Relaxed crystal structures

Li(H2S)(SH) (C2/m), relaxed in rev-vdW-DF2:
{"group": "C2/m", "cell": {"a": 9.542, "b": 10.448, "c": 4.213, "beta": 109.11}, "sites": [["Li", "4g", 0, 0.1412, 0], ["H", "4i", 0.253, 0, 0.88], ["H", "8j", 0.113, 0.3522, 0.6077], ["S", "4h", 0, 0.2615, 0.5], ["S", "4i", 0.2149, 0, 0.1637]]}

LiHF2 (R-3m), relaxed in rev-vdW-DF2:
{"group": "R-3m", "cell": {"a": 2.999, "c": 13.232}, "sites": [["Li", "3a", 0, 0, 0], ["H", "3b", 0, 0, 0.5], ["F", "6c", 0, 0, 0.4133]]}

LiBH4 (Pnma), relaxed in rev-vdW-DF2:
{"group": "Pnma", "cell": {"a": 6.952, "b": 4.374, "c": 6.625}, "sites": [["Li", "4c", 0.1591, 0.25, 0.1127], ["B", "4c", 0.3016, 0.25, 0.4346], ["H", "4c", 0.9082, 0.25, 0.9179], ["H", "4c", 0.3977, 0.25, 0.2783], ["H", "8d", 0.1968, 0.0246, 0.4346]]}

LiBH4 (F-43m), relaxed in rev-vdW-DF2:
{"group": "F-43m", "cell": {"a": 5.828}, "sites": [["B", "4a", 0, 0, 0], ["Li", "4c", 0.25, 0.25, 0.25], ["H", "16e", 0.8793, 0.8793, 0.8793]]}

LiBH4 (I-4), relaxed in rev-vdW-DF2:
{"group": "I-4", "cell": {"a": 4.245, "c": 5.616}, "sites": [["B", "2a", 0, 0, 0], ["Li", "2c", 0, 0.5, 0.25], ["H", "8g", 0.195, 0.1368, 0.1237]]}

LiBH4 (P213), relaxed in rev-vdW-DF2:
{"group": "P2_13", "cell": {"a": 5.769}, "sites": [["B", "4a", 0.025, 0.025, 0.025], ["Li", "4a", 0.2576, 0.2576, 0.2576], ["H", "4a", 0.9027, 0.9027, 0.9027], ["H", "12b", 0.9521, 0.0305, 0.2248]]}

LiBH4 (P42/mnm), relaxed in rev-vdW-DF2:
{"group": "P4_2/mnm", "cell": {"a": 5.474, "c": 6.393}, "sites": [["Li", "4d", 0, 0.5, 0.25], ["B", "4f", 0.2449, 0.2449, 0], ["H", "8j", 0.3378, 0.3378, 0.1557], ["H", "8i", 0.2732, 0.0226, 0]]}

Li2(BH4)Cl (I41/a), relaxed in rev-vdW-DF2:
{"group": "I4_1/a", "origin": 1, "cell": {"a": 5.364, "c": 10.575}, "sites": [["B", "4a", 0, 0, 0], ["Cl", "4b", 0, 0, 0.5], ["Li", "8e", 0, 0, 0.2546], ["H", "16f", 0.1425, 0.1194, 0.0666]]}

Rb2LiIrH6 (Fm-3m), relaxed in r2SCAN+rVV10:
{"group": "Fm-3m", "cell": {"a": 8.106}, "sites": [["Ir", "4a", 0, 0, 0], ["Li", "4b", 0.5, 0.5, 0.5], ["Rb", "8c", 0.25, 0.25, 0.25], ["H", "24e", 0.2097, 0, 0]]}

Rb2LiAlH6 (Fm-3m), relaxed in rev-vdW-DF2:
{"group": "Fm-3m", "cell": {"a": 8.033}, "sites": [["Al", "4a", 0, 0, 0], ["Li", "4b", 0.5, 0.5, 0.5], ["Rb", "8c", 0.25, 0.25, 0.25], ["H", "24e", 0.2243, 0, 0]]}

Rb2LiAlH6 (Fm-3m), relaxed in r2SCAN+rVV10:
{"group": "Fm-3m", "cell": {"a": 8.02}, "sites": [["Al", "4a", 0, 0, 0], ["Li", "4b", 0.5, 0.5, 0.5], ["Rb", "8c", 0.25, 0.25, 0.25], ["H", "24e", 0.223, 0, 0]]}
